Relaxed crystal structures

CrV2O5 (Cc), relaxed in r2SCAN+U:
{"group": "Cc", "cell": {"a": 9.84, "b": 5.066, "c": 7.037, "beta": 112.07}, "sites": [["V", "4a", 0.136, 0.5017, 0.2144], ["Cr", "4a", 0.8818, 0.499, 0.7802], ["V", "4a", 0.0079, -0.0071, 0.9932], ["O", "4a", 0.9212, 0.653, 0.0492], ["O", "4a", 0.0864, 0.3492, 0.9346], ["O", "4a", 0.8055, 0.1549, 0.8244], ["O", "4a", 0.1921, 0.8379, 0.1477], ["O", "4a", 0.0017, 0.1987, 0.2379]]}

Cr2TiO5 (P-1), relaxed in r2SCAN+U:
{"group": "P-1", "cell": {"a": 5.575, "b": 5.004, "c": 7.008, "alpha": 90.23, "beta": 109.09, "gamma": 63.75}, "sites": [["Cr", "1a", 0, 0, 0], ["Cr", "1b", 0, 0, 0.5], ["Ti", "2i", 0.2814, 0.3635, 0.2194], ["Cr", "2i", 0.2372, 0.3803, 0.7143], ["O", "2i", 0.1698, 0.2546, 0.9517], ["O", "2i", 0.1583, 0.5788, 0.4398], ["O", "2i", 0.38, 0.6485, 0.1574], ["O", "2i", 0.3784, 0.9668, 0.6535], ["O", "2i", 0.0014, 0.1976, 0.2505]]}

Cr2VO5 (C2/c), relaxed in r2SCAN+U:
{"group": "C2/c", "cell": {"a": 14.617, "b": 4.788, "c": 5.364, "beta": 124.42}, "sites": [["V", "4c", 0.25, 0.25, 0], ["Cr", "8f", 1.0603, 0.2457, 1.0484], ["O", "4e", 0, 1.063, 0.25], ["O", "8f", 0.0958, 0.5991, 0.2674], ["O", "8f", 0.7953, 1.0667, 0.2539]]}

Cr2VO5 (Cmcm), relaxed in r2SCAN+U:
{"group": "Cmcm", "cell": {"a": 3.779, "b": 9.504, "c": 9.692}, "sites": [["V", "4c", 0, 0.1846, 0.25], ["Cr", "8f", 0, 0.1435, 0.5592], ["O", "4c", 0, 0.7496, 0.25], ["O", "8f", 0, 0.0512, 0.1169], ["O", "8f", 0, 0.3133, 0.0687]]}
